Relaxed crystal structures

MgCrO2 (Pmna), relaxed in r2SCAN+U:
{"group": "Pmna", "cell": {"a": 5.391, "b": 3.362, "c": 4.982}, "sites": [["Cr", "2a", 0, 0, 0], ["Mg", "2c", 0.5, 0.5, 0], ["O", "4g", 0.25, 0.2387, 0.25]]}
